Relaxed structures: R-3m KSmS2(0001) on F-43m InP(111)A

4 cells of KSmS2(0001) on 4 of InP(111)A, with [1-210] along [10-1]; the film is strained by +1.2% and +1.2% in the plane and −0.6% along its normal. The learned potential PET-MAD placed the film on the substrate, for up to three pairs of terminations. DFT then relaxed up to 6 Å on each side of the interface, with the rest of the substrate held and the rest of the film rigid, and the same atoms of each slab alone.

The interface (28 In, 12 K, 28 P, 24 S and 12 Sm atoms), relaxed in r2SCAN+rVV10:
104
Lattice="8.3241 0 0 4.162 7.2089 0 0 0 57.6" pbc="T T F"
P 4.209 2.432 6.593
P 8.28 2.431 6.59
P 6.242 5.951 6.589
In 0.385 0.223 7.691
In 3.786 0.215 7.683
In 2.081 3.165 7.689
In 6.245 3.604 7.665
P 6.245 3.603 10.227
P 10.407 3.626 10.2
P 8.344 7.197 10.199
P 12.468 7.197 10.201
In 8.311 4.798 11.05
In 2.082 1.201 11.066
In 6.243 1.217 11.051
In 4.178 4.798 11.05
P 2.081 1.202 13.606
P 6.243 1.202 13.606
P 4.162 4.806 13.606
P 8.324 4.806 13.606
In 4.162 2.403 14.456
In 8.324 2.403 14.456
In 6.243 6.007 14.456
In 10.405 6.007 14.456
P 4.162 2.403 17.005
P 8.324 2.403 17.005
P 6.243 6.007 17.005
P 10.405 6.007 17.005
In 0 0 17.854
In 4.162 0 17.854
In 2.081 3.604 17.854
In 6.243 3.604 17.854
P 0 0 20.403
P 4.162 0 20.403
P 2.081 3.604 20.403
P 6.243 3.604 20.403
In 2.081 1.202 21.252
In 6.243 1.202 21.252
In 4.162 4.806 21.252
In 8.324 4.806 21.252
P 2.081 1.202 23.801
P 6.243 1.202 23.801
P 4.162 4.806 23.801
P 8.324 4.806 23.801
In 4.17 2.412 24.593
In 8.298 2.398 24.652
In 10.408 6.008 24.652
In 6.248 5.989 24.767
P 4.424 2.642 27.104
P 8.054 2.48 27.221
In 2.053 3.373 27.178
P 10.434 5.974 27.257
P 6.343 5.805 27.361
In 4.096 0.215 27.699
In 0.192 0.063 27.797
K 4.243 4.312 29.785
K 8.169 4.296 29.856
In 5.542 0.783 30.146
P 8.136 0.626 30.424
S 2.157 3.108 31.982
S 6.108 3.063 31.959
S 4.206 6.376 32.005
S 8.379 6.588 32.071
Sm 8.345 1.766 33.169
Sm 4.125 1.835 33.507
Sm 6.315 5.374 33.56
Sm 10.367 5.359 33.58
S 2.041 0.607 34.914
S 6.287 0.641 34.905
S 8.324 4.11 34.953
S 4.197 4.235 35.016
K 2.089 2.998 37.065
K 6.251 2.998 37.065
K 4.17 6.603 37.065
K 8.332 6.603 37.065
S 4.17 1.795 39.184
S 8.332 1.795 39.184
S 6.251 5.4 39.184
S 10.413 5.4 39.184
Sm 2.09 0.596 40.686
Sm 6.251 0.596 40.686
Sm 4.17 4.2 40.686
Sm 8.332 4.2 40.686
S 2.09 2.998 42.189
S 6.252 2.998 42.189
S 4.17 6.603 42.189
S 8.332 6.603 42.189
K 4.17 1.796 44.306
K 8.332 1.796 44.306
K 6.251 5.401 44.306
K 10.413 5.401 44.306
S 2.087 0.572 46.416
S 6.249 0.572 46.416
S 4.169 4.223 46.416
S 8.331 4.223 46.416
Sm 2.086 2.97 47.816
Sm 6.248 2.97 47.816
Sm 4.17 6.626 47.883
Sm 8.332 6.626 47.883
S 4.171 1.816 49.249
S 8.334 1.816 49.249
S 6.25 5.378 49.307
S 10.412 5.378 49.307
K 4.17 4.163 51.095
K 8.332 4.163 51.095

The strained slab of R-3m KSmS2(0001) alone (12 K, 24 S and 12 Sm atoms), relaxed in r2SCAN+rVV10:
48
Lattice="8.3241 0 0 4.162 7.2089 0 0 0 34.56" pbc="T T F"
K 4.177 4.229 6.781
K 8.339 4.229 6.781
S 2.095 3.014 8.537
S 6.258 3.014 8.537
S 4.176 6.575 8.594
S 8.338 6.575 8.594
Sm 4.178 1.762 10.023
Sm 8.339 1.762 10.023
Sm 6.258 5.418 10.095
Sm 10.42 5.417 10.094
S 2.097 0.615 11.546
S 6.259 0.615 11.546
S 4.178 4.167 11.557
S 8.34 4.167 11.557
K 2.096 2.992 13.658
K 6.258 2.992 13.658
K 4.177 6.596 13.658
K 8.339 6.596 13.658
S 4.176 1.789 15.777
S 8.338 1.789 15.777
S 6.257 5.394 15.777
S 10.419 5.394 15.777
Sm 2.096 0.589 17.279
Sm 6.258 0.589 17.279
Sm 4.177 4.194 17.279
Sm 8.339 4.194 17.279
S 2.096 2.992 18.782
S 6.258 2.992 18.782
S 4.177 6.596 18.782
S 8.339 6.596 18.782
K 4.177 1.79 20.899
K 8.339 1.79 20.899
K 6.258 5.395 20.899
K 10.42 5.395 20.899
S 2.094 0.565 23.009
S 6.256 0.565 23.009
S 4.175 4.217 23.009
S 8.337 4.217 23.009
Sm 2.093 2.964 24.409
Sm 6.255 2.964 24.409
Sm 4.176 6.62 24.476
Sm 8.338 6.62 24.476
S 4.178 1.81 25.843
S 8.34 1.81 25.843
S 6.256 5.371 25.9
S 10.418 5.371 25.9
K 4.177 4.156 27.688
K 8.339 4.156 27.688
